Relaxed point defects in CaSiO3 (P-1)

Each is one defect in a periodic cell, named by the atoms that it adds and removes. Nearby atoms may have rearranged, and its site needn't be the most stable one. Unless it was free, the lattice is the bulk crystal's, which may come from another functional.

Ti in place of one Ca atom (Ca11O36Si12Ti, charge +2), loosely relaxed in HSE06:
60
Lattice="-0.7362 5.4788 7.6741 6.3461 -1.8405 7.6672 7.0676 7.3199 -0.0054" pbc="T T T"
O 7.342 7.747 1.22
Ca 4.993 3.639 2.284
Si 1.493 0.339 2.351
Si 1.496 3.311 2.368
O 2.17 1.825 2.491
Ca 5.096 7.262 2.482
O 5.293 1.833 3.704
O 1.009 3.721 3.833
O 4.947 5.464 3.796
O 8.013 7.231 3.777
Si 4.977 2.031 5.24
Ca 1.285 5.463 5.272
Ca 8.294 5.499 5.314
Ca 8.309 9.152 5.287
Si 4.863 5.231 5.363
O 4.74 3.596 5.634
O 3.595 1.289 5.711
O 10.634 5.979 5.775
O 3.506 5.96 6.021
O 6.181 1.477 6.245
O 6.156 5.617 6.245
O 6.173 8.986 6.177
Si 10.378 7.32 6.699
O 8.797 7.35 6.899
Si 3.138 7.294 6.966
O 1.449 3.613 7.096
O 8.526 3.692 7.141
Ti 6.417 -0.014 7.531
Ca 6.162 10.962 7.631
Ca 6.183 3.675 7.656
Ca 6.52 7.315 7.76
O 11.542 7.344 7.87
O 4.046 7.307 8.283
Si 2.351 3.59 8.433
O 3.965 3.597 8.441
Si 9.43 3.733 8.471
O 11.047 3.705 8.472
O 6.611 1.393 8.927
O 6.471 5.293 9.228
O 6.452 9.355 9.223
O 9.022 2.419 9.428
O 1.949 4.89 9.405
O 9.112 5.049 9.432
O 9.096 9.592 9.394
O 7.941 7.325 9.793
Ca 4.341 1.791 9.986
Ca 4.285 5.496 9.985
Si 7.759 5.727 10.108
Si 7.75 8.922 10.087
O 4.462 3.629 11.375
O 11.241 7.3 11.41
O 7.681 5.485 11.677
O 7.686 9.173 11.66
Si 11.265 10.74 12.911
Ca 7.673 7.366 13.04
Si 11.204 7.529 12.993
O 11.085 9.16 13.29
O 9.874 6.783 13.679
O 5.417 3.997 13.901
O 7.814 5.47 14.699

Ti in place of one Ca atom (Ca11O36Si12Ti, charge +1, atomic moments summing to 0.9 μB), relaxed in HSE06:
60
Lattice="-0.7362 5.4788 7.6741 6.3461 -1.8405 7.6672 7.0676 7.3199 -0.0054" pbc="T T T"
O 7.274 7.632 1.288
Ca 4.992 3.637 2.281
Si 1.459 0.32 2.359
Si 1.458 3.342 2.383
O 2.089 1.831 2.46
O 5.232 1.818 3.7
O 5.001 5.494 3.756
O 8.095 7.218 3.826
O 1.073 3.739 3.884
Si 4.969 2.035 5.249
Si 4.897 5.237 5.319
Ca 1.293 5.484 5.32
Ca 8.334 5.487 5.322
Ca 8.347 9.149 5.282
Si 4.887 9.376 5.302
O 4.703 3.614 5.582
O 3.605 1.286 5.768
O 10.654 5.986 5.823
O 3.56 5.973 5.987
O 6.194 1.563 6.238
O 6.189 5.593 6.218
O 6.204 9.005 6.156
Si 10.363 7.317 6.765
Si 3.191 7.297 6.943
O 8.767 7.341 6.882
O 1.449 3.618 7.103
O 8.525 3.677 7.139
Ti 6.401 -0.01 7.561
Ca 6.171 3.646 7.65
Ca 6.16 10.987 7.622
Ca 6.53 7.313 7.732
O 11.398 7.345 8.018
O 4.103 7.307 8.261
Si 2.341 3.606 8.442
O 3.953 3.609 8.432
Si 9.422 3.711 8.472
O 11.035 3.686 8.455
O 6.548 1.522 9
O 6.465 5.298 9.215
O 6.445 9.34 9.217
O 9.028 2.406 9.437
O 1.953 4.912 9.403
O 9.099 5.035 9.422
O 9.076 9.611 9.405
O 7.955 7.321 9.773
Ca 4.326 1.769 9.944
Ca 4.28 5.487 9.983
Ca 11.433 5.465 10.06
Si 7.752 5.725 10.097
Si 7.74 8.913 10.085
O 4.41 3.629 11.368
O 11.28 7.296 11.39
O 7.669 5.49 11.665
O 7.669 9.144 11.661
Si 11.271 10.736 12.917
Ca 7.678 7.341 13.078
O 11.049 9.149 13.266
O 9.918 6.783 13.655
O 5.445 3.904 13.886
O 7.902 5.471 14.663

Ti in place of one Ca atom (Ca11O36Si12Ti, atomic moments summing to 1.7 μB), relaxed in HSE06:
60
Lattice="-0.7362 5.4788 7.6741 6.3461 -1.8405 7.6672 7.0676 7.3199 -0.0054" pbc="T T T"
O 7.241 7.502 1.391
O 2.703 4.219 1.781
Ca 5.003 3.639 2.282
Si 1.449 0.293 2.394
Si 1.443 3.371 2.423
O 2.011 1.834 2.471
O 5.146 1.808 3.687
O 5.059 5.517 3.724
O 1.157 3.763 3.948
O 8.211 7.193 3.894
Si 4.955 2.051 5.248
Si 4.932 5.24 5.282
Ca 8.378 5.46 5.347
Ca 8.39 9.148 5.289
Si 4.925 9.386 5.289
Ca 1.309 5.504 5.389
O 4.644 3.635 5.528
O 3.621 1.288 5.84
O 10.678 5.987 5.881
O 3.619 5.992 5.957
O 6.217 1.669 6.19
O 6.222 5.56 6.199
O 6.24 9.031 6.151
Si 10.351 7.313 6.829
Si 3.259 7.302 6.925
O 8.744 7.331 6.869
O 1.651 7.314 6.984
O 1.452 3.623 7.123
O 8.529 3.665 7.153
Ti 6.411 -0.005 7.594
Ca 6.166 11.019 7.63
Ca 6.165 3.617 7.651
Ca 6.553 7.31 7.714
O 4.171 7.307 8.245
O 11.24 7.33 8.164
O 3.949 3.613 8.427
O 11.03 3.672 8.447
Si 2.339 3.623 8.46
Si 9.42 3.687 8.487
O 6.513 1.651 9.097
O 6.464 5.311 9.211
O 6.449 9.316 9.217
O 1.977 4.943 9.404
O 9.083 5.004 9.439
O 9.062 9.638 9.432
O 7.986 7.314 9.766
Ca 4.31 1.755 9.922
Ca 4.281 5.483 9.98
Ca 11.414 5.507 9.991
Si 7.748 5.722 10.103
Si 7.74 8.901 10.095
O 4.345 3.635 11.36
O 11.34 7.295 11.382
O 7.652 5.497 11.67
O 7.659 9.112 11.672
Si 11.273 10.731 12.918
Ca 7.679 7.317 13.136
O 11.012 9.142 13.244
O 9.971 6.786 13.638
O 5.477 3.824 13.844

Ti in place of one Ca atom (Ca11O36Si12Ti, charge -1, atomic moments summing to 0.9 μB), relaxed in HSE06:
60
Lattice="-0.7362 5.4788 7.6741 6.3461 -1.8405 7.6672 7.0676 7.3199 -0.0054" pbc="T T T"
O 4.647 5.455 0.793
O 7.247 7.349 1.236
O 2.643 4.13 1.717
Si 1.44 0.598 2.288
Si 1.42 3.109 2.34
Ca 4.873 3.53 2.302
O 2.538 1.864 2.895
O 4.995 5.435 3.729
O 8.026 7.336 3.742
O 5.408 1.787 3.77
O 0.972 3.668 3.829
Ca 1.377 1.837 5.193
Ca 8.316 5.58 5.211
Si 5.049 1.996 5.305
Si 4.898 5.195 5.294
Ca 1.219 5.44 5.287
Si 4.898 9.347 5.26
O 4.692 3.582 5.581
O 3.685 1.225 5.805
O 3.56 5.937 5.947
O 10.641 5.941 5.886
O 6.221 8.98 6.103
O 6.192 5.596 6.172
O 6.236 1.594 6.328
Si 10.382 7.288 6.823
Si 3.216 7.261 6.909
O 8.774 7.346 6.866
O 1.6 7.288 6.995
O 1.446 3.636 7.097
O 8.51 3.669 7.133
Ca 6.143 10.953 7.615
Ca 6.165 3.653 7.685
Ca 6.547 7.317 7.71
Ti 6.532 -0.019 7.897
O 11.333 7.313 8.13
O 4.142 7.273 8.218
Si 9.377 3.627 8.488
Si 2.292 3.708 8.467
O 3.909 3.656 8.458
O 6.482 1.787 9.006
O 6.444 5.391 9.215
O 6.396 9.234 9.212
O 1.946 5.067 9.348
O 9.058 4.957 9.447
O 8.997 9.722 9.449
O 8.06 7.329 9.792
Ca 4.333 1.795 9.941
Ca 11.49 5.424 10.014
Ca 4.203 5.535 10.018
Si 7.753 5.736 10.101
Si 7.712 8.909 10.093
O 4.321 3.655 11.381
O 11.252 7.264 11.35
O 7.65 5.492 11.668
O 7.617 9.144 11.67
Si 11.263 10.717 12.937
Ca 7.634 7.326 13.126
O 11.017 9.112 13.223
O 9.936 6.749 13.624
O 5.446 3.833 13.869

Ti in place of one Ca atom (Ca11O36Si12Ti, charge -2, atomic moments summing to 1.7 μB), relaxed in HSE06:
60
Lattice="-0.7362 5.4788 7.6741 6.3461 -1.8405 7.6672 7.0676 7.3199 -0.0054" pbc="T T T"
O 7.217 7.247 1.352
O 2.634 4.109 1.7
Si 1.421 0.625 2.311
Ca 4.828 3.502 2.299
Si 1.398 3.078 2.357
O 2.612 1.875 2.928
O 5.029 5.429 3.699
O 5.421 1.774 3.768
O 8.11 7.339 3.8
O 1.034 3.675 3.871
Ca 1.421 1.846 5.182
Ca 8.328 5.579 5.201
Si 5.054 2.001 5.298
Si 4.921 5.186 5.261
Ca 1.231 5.442 5.306
Si 4.921 9.358 5.251
O 4.665 3.584 5.547
O 3.708 1.215 5.833
O 3.597 5.944 5.907
O 10.642 5.937 5.905
O 6.242 8.993 6.096
O 6.207 5.577 6.154
O 6.256 1.653 6.309
O 8.75 7.344 6.844
Si 10.357 7.281 6.841
O 1.649 7.276 6.936
Si 3.249 7.257 6.876
O 1.439 3.65 7.101
O 8.506 3.669 7.124
Ca 6.142 10.977 7.643
Ca 6.158 3.636 7.704
Ca 6.549 7.317 7.692
Ti 6.529 -0.007 7.906
O 4.167 7.261 8.191
O 11.218 7.296 8.191
O 10.976 3.601 8.447
Si 9.36 3.608 8.486
Si 2.274 3.731 8.475
O 3.891 3.665 8.45
O 6.445 1.885 9.101
O 6.427 5.412 9.208
O 6.378 9.205 9.211
O 1.947 5.092 9.343
O 9.033 4.941 9.441
O 8.97 9.738 9.448
O 8.072 7.326 9.781
Ca 4.324 1.782 9.911
Ca 11.481 5.447 9.968
Ca 4.167 5.549 10.016
Si 7.74 5.737 10.094
Si 7.7 8.901 10.089
O 11.266 7.268 11.346
O 4.278 3.663 11.375
O 7.64 5.497 11.66
O 7.615 9.128 11.667
Si 11.256 10.717 12.931
Ca 7.641 7.314 13.151
O 11.007 9.113 13.216
O 9.967 6.755 13.612
O 5.452 3.815 13.844

Sc in place of one Ca atom (Ca11O36ScSi12, charge +1), loosely relaxed in r2SCAN:
60
Lattice="-0.7362 5.4788 7.6741 6.3461 -1.8405 7.6672 7.0676 7.3199 -0.0054" pbc="T T T"
O 7.27 7.571 1.354
O 2.691 4.238 1.793
Ca 4.995 3.644 2.302
Si 1.462 0.291 2.409
Si 1.458 3.355 2.425
O 2.056 1.826 2.463
O 5.208 1.819 3.698
O 4.997 5.518 3.763
O 1.092 3.733 3.934
O 8.147 7.204 3.893
Si 4.952 2.046 5.249
Si 4.886 5.246 5.326
Ca 1.296 5.463 5.346
Ca 8.346 9.144 5.311
Si 4.878 9.372 5.309
Ca 8.332 5.471 5.369
O 4.657 3.625 5.57
O 3.595 1.285 5.787
O 10.642 5.979 5.846
O 3.548 5.981 6.002
O 6.19 1.602 6.227
O 6.176 5.585 6.24
O 6.191 8.997 6.172
Si 10.351 7.315 6.788
O 8.753 7.339 6.92
O 1.551 7.316 7.028
Si 3.193 7.306 6.958
O 1.441 3.624 7.115
O 8.519 3.66 7.147
Sc 6.457 -0.015 7.588
Ca 6.151 10.992 7.629
Ca 6.158 3.637 7.657
Ca 6.525 7.311 7.758
O 11.388 7.34 8.038
O 4.103 7.316 8.279
O 3.953 3.607 8.427
Si 2.339 3.608 8.454
Si 9.418 3.7 8.482
O 11.032 3.68 8.452
O 6.544 1.563 9.049
O 6.46 5.295 9.229
O 6.444 9.337 9.22
O 1.965 4.914 9.421
O 9.098 5.032 9.427
O 9.079 9.608 9.416
O 7.96 7.318 9.796
Ca 4.317 1.768 9.951
Ca 4.271 5.491 9.989
Ca 11.422 5.475 10.044
Si 7.751 5.719 10.111
Si 7.738 8.915 10.095
O 4.376 3.626 11.365
O 11.271 7.291 11.395
O 7.672 5.478 11.683
O 7.661 9.156 11.671
Si 11.256 10.73 12.919
Ca 7.663 7.354 13.071
O 11.029 9.143 13.273
O 9.901 6.791 13.664
O 5.441 3.889 13.872

Sc in place of one Ca atom (Ca11O36ScSi12, charge -1), loosely relaxed in r2SCAN:
60
Lattice="-0.7362 5.4788 7.6741 6.3461 -1.8405 7.6672 7.0676 7.3199 -0.0054" pbc="T T T"
O 7.208 7.373 1.324
Si 1.469 0.625 2.342
Ca 4.837 3.511 2.322
Si 1.439 3.073 2.367
O 2.661 1.878 2.961
O 4.971 5.442 3.731
O 5.478 1.803 3.778
O 8.094 7.352 3.809
O 1.001 3.655 3.856
Ca 1.404 1.854 5.242
Ca 8.306 5.582 5.241
Si 5.059 2.006 5.298
Si 4.884 5.198 5.299
Ca 1.231 5.417 5.272
Si 4.899 9.357 5.267
O 4.672 3.585 5.584
O 3.704 1.219 5.812
O 3.54 5.939 5.95
O 10.627 5.934 5.911
O 6.216 8.988 6.121
O 6.174 5.602 6.186
O 6.251 1.622 6.331
Si 10.374 7.292 6.834
Si 3.199 7.273 6.898
O 8.768 7.358 6.896
O 1.576 7.299 6.971
O 1.434 3.66 7.092
O 8.497 3.675 7.118
Ca 6.133 10.973 7.647
Ca 6.15 3.653 7.705
Ca 6.53 7.325 7.723
Sc 6.547 -0.01 7.847
O 11.33 7.309 8.139
O 4.117 7.286 8.215
Si 9.362 3.623 8.477
O 10.982 3.613 8.451
Si 2.285 3.726 8.464
O 3.904 3.671 8.455
O 6.442 1.756 9.05
O 6.42 5.399 9.225
O 6.379 9.242 9.218
O 1.942 5.087 9.337
O 8.969 2.28 9.363
O 9.041 4.959 9.434
O 8.991 9.728 9.435
O 8.048 7.336 9.805
Ca 4.299 1.815 9.953
Ca 11.446 5.427 10.012
Ca 4.165 5.583 10.037
Si 7.738 5.738 10.103
Si 7.702 8.923 10.092
O 4.3 3.679 11.389
O 11.25 7.273 11.354
O 7.657 5.488 11.672
O 7.629 9.171 11.67
Si 11.252 10.731 12.945
Ca 7.631 7.356 13.089
O 11.019 9.124 13.23
O 9.92 6.765 13.618
O 5.443 3.858 13.877

Sc in place of one Ca atom (Ca11O36ScSi12, charge -3), loosely relaxed in r2SCAN:
60
Lattice="-0.7362 5.4788 7.6741 6.3461 -1.8405 7.6672 7.0676 7.3199 -0.0054" pbc="T T T"
O 7.167 7.212 1.461
O 2.692 4.078 1.639
Ca 5.001 3.64 2.254
Si 1.34 0.271 2.465
O 1.539 1.872 2.47
O 5.13 1.841 3.582
O 4.985 5.479 3.671
O 8.324 7.108 3.984
O 1.328 3.947 4.173
Ca 1.343 1.796 5.126
Si 5.095 1.649 5.207
Si 4.967 5.086 5.22
Si 5.019 9.273 5.2
O 4.819 3.491 5.454
Ca 8.503 5.46 5.5
Sc 1.3 5.481 5.574
O 3.661 8.441 5.772
O 3.575 5.789 5.909
O 3.584 1.453 6.025
O 10.824 6.119 6.039
O 6.296 8.903 6.143
O 6.448 1.736 6.176
O 6.199 5.578 6.165
Si 3.34 7.193 6.794
O 1.726 7.139 6.896
O 8.543 3.61 7.036
O 8.756 7.357 6.977
Si 10.363 7.429 6.974
O 1.4 3.843 7.081
Ca 5.997 11.051 7.355
Ca 6.04 3.58 7.539
Ca 6.668 0.145 7.948
Ca 6.668 7.244 7.88
O 4.214 7.274 8.132
O 11.021 3.586 8.342
O 11.236 7.428 8.321
Si 9.418 3.587 8.37
O 3.871 3.714 8.392
Si 2.271 3.734 8.452
O 6.411 9.319 9.117
O 6.403 5.282 9.194
O 6.275 1.973 9.323
O 9.05 4.908 9.341
O 1.944 5.055 9.405
O 8.984 9.738 9.386
Ca 4.236 5.579 9.842
Ca 11.318 5.463 9.876
O 7.94 7.396 10.12
Si 7.665 8.972 10.1
Si 7.59 2.375 10.21
Si 7.574 4.704 10.172
Ca 11.237 9.199 10.335
O 11.553 7.081 11.31
O 4.384 3.921 11.359
O 7.524 9.405 11.643
O 7.638 5.119 11.757
Ca 7.729 7.3 12.638
Si 4.456 4.592 12.827
O 11.064 8.987 13
O 5.702 3.931 13.767

Sc in place of one Ca atom (Ca11O36ScSi12, charge -2, atomic moments summing to 0.6 μB), loosely relaxed in r2SCAN:
60
Lattice="-0.7362 5.4788 7.6741 6.3461 -1.8405 7.6672 7.0676 7.3199 -0.0054" pbc="T T T"
O 4.642 5.452 0.788
O 7.253 7.255 1.305
O 2.648 4.101 1.705
Si 1.424 0.637 2.343
Ca 4.824 3.506 2.328
Si 1.396 3.062 2.379
O 2.647 1.884 2.984
O 5.004 5.459 3.713
O 5.459 1.793 3.776
O 8.132 7.282 3.812
O 1.019 3.715 3.872
Ca 1.396 1.845 5.175
Ca 8.322 5.56 5.244
Si 5.048 2.015 5.297
Si 4.9 5.209 5.277
Ca 1.229 5.439 5.308
O 4.656 3.599 5.552
O 3.696 1.232 5.828
O 10.628 5.948 5.916
O 3.569 5.955 5.933
O 6.209 8.982 6.087
O 6.188 5.598 6.173
O 6.242 1.659 6.324
Si 10.347 7.302 6.84
O 1.606 7.281 6.95
Si 3.215 7.269 6.905
O 8.74 7.361 6.868
O 1.444 3.655 7.101
O 8.512 3.674 7.125
Ca 6.14 10.958 7.632
Ca 6.153 3.667 7.697
Ca 6.535 7.327 7.712
Sc 6.531 -0.013 7.899
O 4.138 7.27 8.219
O 11.24 7.313 8.181
Si 9.368 3.607 8.494
Si 2.286 3.74 8.479
O 3.907 3.67 8.453
O 6.488 1.881 9.04
O 6.422 5.415 9.222
O 6.381 9.222 9.217
O 1.965 5.112 9.34
O 9.038 4.948 9.443
O 8.983 9.744 9.453
O 8.063 7.334 9.788
Ca 4.361 1.784 9.935
Ca 11.504 5.468 9.982
Ca 4.16 5.573 10.038
Si 7.743 5.74 10.102
Si 7.706 8.915 10.095
O 4.278 3.668 11.384
O 11.162 7.271 11.361
O 7.647 5.501 11.671
O 7.616 9.14 11.676
Si 11.22 7.522 12.933
Si 11.244 10.727 12.942
Ca 7.626 7.333 13.128
O 10.995 9.125 13.234
O 9.92 6.78 13.656
O 5.438 3.836 13.863

Sc in place of one Ca atom (Ca11O36ScSi12, atomic moments summing to 0.7 μB), loosely relaxed in r2SCAN:
60
Lattice="-0.7362 5.4788 7.6741 6.3461 -1.8405 7.6672 7.0676 7.3199 -0.0054" pbc="T T T"
O 7.221 7.473 1.386
O 2.683 4.218 1.776
Ca 4.982 3.638 2.294
Si 1.429 0.284 2.392
O 2 1.828 2.446
Si 1.42 3.364 2.412
O 5.156 1.808 3.697
O 5.019 5.527 3.73
O 1.127 3.746 3.942
O 8.196 7.196 3.901
Si 4.956 2.066 5.256
Si 4.91 5.252 5.292
Ca 8.38 9.143 5.298
Si 4.907 9.368 5.298
Ca 1.314 5.472 5.379
Ca 8.371 5.471 5.373
O 4.617 3.649 5.532
O 3.618 1.306 5.856
O 10.673 5.967 5.912
O 3.589 5.987 5.981
O 6.239 1.738 6.196
O 6.201 5.581 6.209
O 6.22 9.013 6.171
Si 10.373 7.316 6.846
Si 3.223 7.302 6.943
O 8.755 7.337 6.893
O 1.604 7.317 6.983
O 1.456 3.607 7.11
O 8.524 3.674 7.143
Sc 6.36 -0.009 7.55
Ca 6.157 10.996 7.633
Ca 6.156 3.637 7.655
Ca 6.547 7.309 7.738
O 11.227 7.332 8.221
O 4.131 7.311 8.269
O 3.948 3.616 8.431
O 11.023 3.665 8.444
Si 2.336 3.617 8.454
Si 9.412 3.687 8.482
O 6.488 1.668 9.088
O 6.451 5.323 9.219
O 6.439 9.306 9.222
O 1.96 4.931 9.404
O 9.077 5.007 9.436
O 9.063 9.627 9.424
O 7.987 7.316 9.795
Ca 4.304 1.762 9.958
Ca 4.26 5.491 9.986
Ca 11.404 5.503 9.994
Si 7.742 5.72 10.111
Si 7.738 8.907 10.1
O 4.331 3.648 11.375
O 11.321 7.274 11.391
O 7.653 5.482 11.679
O 7.667 9.144 11.676
Si 11.267 10.713 12.931
Ca 7.682 7.342 13.11
O 10.983 9.121 13.242
O 9.943 6.782 13.653
O 5.497 3.748 13.851

Sc in place of one Ca atom (Ca11O36ScSi12, charge +1), loosely relaxed in HSE06:
60
Lattice="-0.7362 5.4788 7.6741 6.3461 -1.8405 7.6672 7.0676 7.3199 -0.0054" pbc="T T T"
O 7.19 7.29 1.486
O 2.692 4.19 1.767
Ca 4.98 3.601 2.251
O 1.693 1.899 2.358
Si 1.385 0.273 2.456
O 5.086 1.782 3.668
O 5.061 5.475 3.656
O 8.309 7.272 3.995
O 1.314 3.918 4.064
Si 4.961 2.042 5.234
Si 4.915 5.204 5.208
Si 4.944 9.377 5.259
Sc 1.291 5.522 5.393
Ca 8.394 5.484 5.382
Ca 8.422 9.161 5.362
O 4.628 3.62 5.497
O 3.528 5.922 5.817
O 3.645 1.29 5.89
O 10.794 5.991 5.952
O 6.259 1.712 6.136
O 6.246 9.031 6.149
O 6.165 5.583 6.156
O 1.634 7.183 6.813
Si 3.259 7.243 6.809
O 8.772 7.313 6.92
Si 10.379 7.31 6.87
O 8.518 3.631 7.119
O 1.446 3.835 7.05
Ca 6.125 3.661 7.635
Ca 6.528 0.026 7.722
Ca 6.519 7.28 7.689
Ca 6.129 10.956 7.661
O 4.12 7.241 8.15
O 11.258 7.341 8.21
O 11.011 3.633 8.418
Si 2.294 3.722 8.429
O 3.897 3.672 8.4
Si 9.406 3.652 8.455
O 6.46 5.391 9.206
O 6.421 9.153 9.185
O 6.433 1.945 9.252
O 8.964 9.676 9.308
O 1.953 5.009 9.43
O 9.063 4.972 9.41
Ca 4.205 1.785 9.897
Ca 4.268 5.469 9.976
Ca 11.364 5.49 9.99
O 8.071 7.273 10.029
Si 7.751 5.661 10.127
Si 7.729 8.891 10.091
Si 7.731 1.666 10.159
O 4.292 3.621 11.335
O 11.39 7.312 11.354
O 7.656 9.225 11.646
O 7.629 5.222 11.677
Si 11.317 10.701 12.89
Ca 7.686 7.367 13.016
O 11.01 9.126 13.243
O 9.965 6.739 13.55
O 5.648 3.728 13.691

Sc in place of one Ca atom (Ca11O36ScSi12, atomic moments summing to 0.8 μB), relaxed in HSE06:
60
Lattice="-0.7362 5.4788 7.6741 6.3461 -1.8405 7.6672 7.0676 7.3199 -0.0054" pbc="T T T"
O 7.178 7.243 1.499
O 2.702 4.186 1.75
O 1.715 1.852 2.196
Ca 4.983 3.625 2.248
Si 1.397 0.254 2.426
O 5.063 1.802 3.674
O 5.052 5.489 3.677
O 1.331 3.724 4.018
O 8.336 7.299 3.977
Si 4.944 2.057 5.243
Si 4.903 5.225 5.233
Si 4.947 9.379 5.249
Sc 1.29 5.484 5.398
Ca 8.386 5.482 5.36
Ca 8.422 9.196 5.406
O 4.605 3.635 5.508
O 3.643 1.284 5.898
O 3.557 5.964 5.873
O 10.74 5.984 5.929
O 6.241 1.725 6.142
O 6.24 9.031 6.144
O 6.18 5.581 6.156
Si 3.257 7.288 6.845
O 8.758 7.3 6.915
Si 10.364 7.3 6.869
O 1.434 3.643 7.115
O 8.513 3.662 7.123
Ca 6.138 3.655 7.636
Ca 6.147 10.974 7.625
Ca 6.56 -0.005 7.708
Ca 6.533 7.297 7.701
O 4.148 7.282 8.176
O 11.25 7.318 8.204
O 3.919 3.647 8.413
O 11.007 3.65 8.41
Si 2.313 3.665 8.454
Si 9.4 3.662 8.459
O 6.447 1.928 9.217
O 6.45 5.386 9.192
O 6.431 9.218 9.186
O 1.963 4.974 9.419
O 9.049 4.969 9.423
O 9.021 9.664 9.406
Ca 4.251 1.788 9.916
O 8.056 7.299 9.872
Ca 4.267 5.48 9.968
Ca 11.352 5.484 9.978
Si 7.749 1.606 10.114
Si 7.738 5.701 10.116
Si 7.73 8.892 10.087
O 4.296 3.649 11.339
O 11.399 7.297 11.345
O 7.617 5.421 11.676
O 7.622 9.171 11.652
Si 11.293 10.712 12.892
Ca 7.684 7.33 13.057
O 10.988 9.127 13.199
O 9.985 6.759 13.555
O 5.561 3.745 13.754
O 7.999 5.497 14.558

Sc in place of one Ca atom (Ca11O36ScSi12, charge -1), loosely relaxed in HSE06:
60
Lattice="-0.7362 5.4788 7.6741 6.3461 -1.8405 7.6672 7.0676 7.3199 -0.0054" pbc="T T T"
O 7.195 7.291 1.468
O 2.737 4.172 1.698
O 1.719 1.919 2.228
Ca 4.99 3.59 2.199
Si 1.399 0.319 2.422
O 5.093 5.445 3.638
O 5.043 1.797 3.672
O 8.311 7.324 3.968
O 1.336 3.712 4.083
Si 4.948 2.06 5.24
Si 4.894 5.206 5.193
Ca 8.36 5.496 5.324
Si 4.977 9.344 5.27
O 4.568 3.631 5.501
Ca 8.44 9.184 5.452
O 3.515 5.975 5.733
O 3.663 1.255 5.892
O 10.797 5.954 5.922
O 6.152 5.573 6.138
O 6.235 1.765 6.163
O 6.257 8.98 6.17
Si 3.25 7.241 6.798
O 1.651 7.273 6.849
O 8.79 7.261 6.88
Si 10.392 7.264 6.854
O 8.518 3.714 7.139
O 1.39 3.532 7.204
Ca 6.186 10.948 7.639
Ca 6.606 -0.001 7.679
Ca 6.106 3.667 7.684
Ca 6.6 7.226 7.792
O 4.137 7.196 8.131
O 11.28 7.299 8.185
O 3.882 3.608 8.433
O 11.031 3.644 8.386
Si 2.277 3.6 8.525
Si 9.42 3.706 8.472
O 6.419 1.892 9.202
O 6.366 5.37 9.18
O 6.435 9.201 9.2
O 1.942 4.96 9.442
O 9.123 5.047 9.382
O 9.024 9.597 9.483
O 7.96 7.187 9.839
Ca 4.238 1.734 9.901
Ca 4.242 5.47 9.95
Ca 11.364 5.48 9.958
Si 7.735 1.74 10.134
Si 7.715 8.76 10.108
Si 7.651 5.363 10.229
O 4.256 3.602 11.3
O 11.426 7.264 11.366
O 7.607 9.149 11.663
O 7.512 5.755 11.823
Sc 7.578 3.849 12.513
Si 11.331 10.685 12.856
Ca 7.717 7.472 13.185
O 11.058 9.105 13.212
O 5.663 3.75 13.598
O 9.995 6.761 13.579

Sc in place of one Ca atom (Ca11O36ScSi12, charge -3), loosely relaxed in HSE06:
60
Lattice="-0.7362 5.4788 7.6741 6.3461 -1.8405 7.6672 7.0676 7.3199 -0.0054" pbc="T T T"
O 7.159 7.206 1.457
O 2.683 4.087 1.649
Ca 5 3.645 2.267
Si 1.33 0.264 2.46
O 1.529 1.857 2.469
O 5.131 1.833 3.587
O 4.998 5.475 3.678
O 8.315 7.102 3.977
O 1.323 3.95 4.169
Ca 1.346 1.783 5.113
Si 5.1 1.639 5.207
Si 4.972 5.08 5.223
Si 5.024 9.275 5.199
O 4.827 3.488 5.453
Ca 8.499 5.463 5.493
Sc 1.304 5.484 5.579
O 3.674 8.43 5.764
O 3.581 5.785 5.909
O 3.591 1.447 6.017
O 10.835 6.12 6.033
O 6.304 8.909 6.134
O 6.446 1.732 6.175
O 6.197 5.575 6.169
Si 3.351 7.189 6.789
O 1.738 7.132 6.89
O 8.545 3.622 7.049
O 8.764 7.354 6.964
Si 10.369 7.427 6.962
O 1.398 3.851 7.083
Ca 5.985 11.044 7.355
Ca 6.027 3.578 7.531
Ca 6.683 7.253 7.885
Ca 6.68 0.144 7.962
O 4.217 7.268 8.128
O 11.232 7.424 8.311
Si 9.412 3.593 8.384
O 11.012 3.588 8.352
O 3.861 3.717 8.391
Si 2.263 3.738 8.453
O 6.402 9.322 9.127
O 6.405 5.28 9.199
O 6.278 1.973 9.327
O 9.05 4.908 9.356
O 1.935 5.056 9.402
O 8.97 9.753 9.392
Ca 4.23 5.578 9.833
Ca 11.323 5.461 9.89
O 7.944 7.41 10.122
Si 7.66 8.976 10.101
Si 7.583 2.381 10.212
Si 7.573 4.71 10.175
Ca 11.235 9.208 10.335
O 11.559 7.092 11.31
O 4.389 3.928 11.358
O 7.522 9.401 11.644
O 7.634 5.115 11.758
Ca 7.729 7.296 12.633
Si 4.462 4.599 12.823
O 11.058 8.982 12.997
O 5.703 3.933 13.758
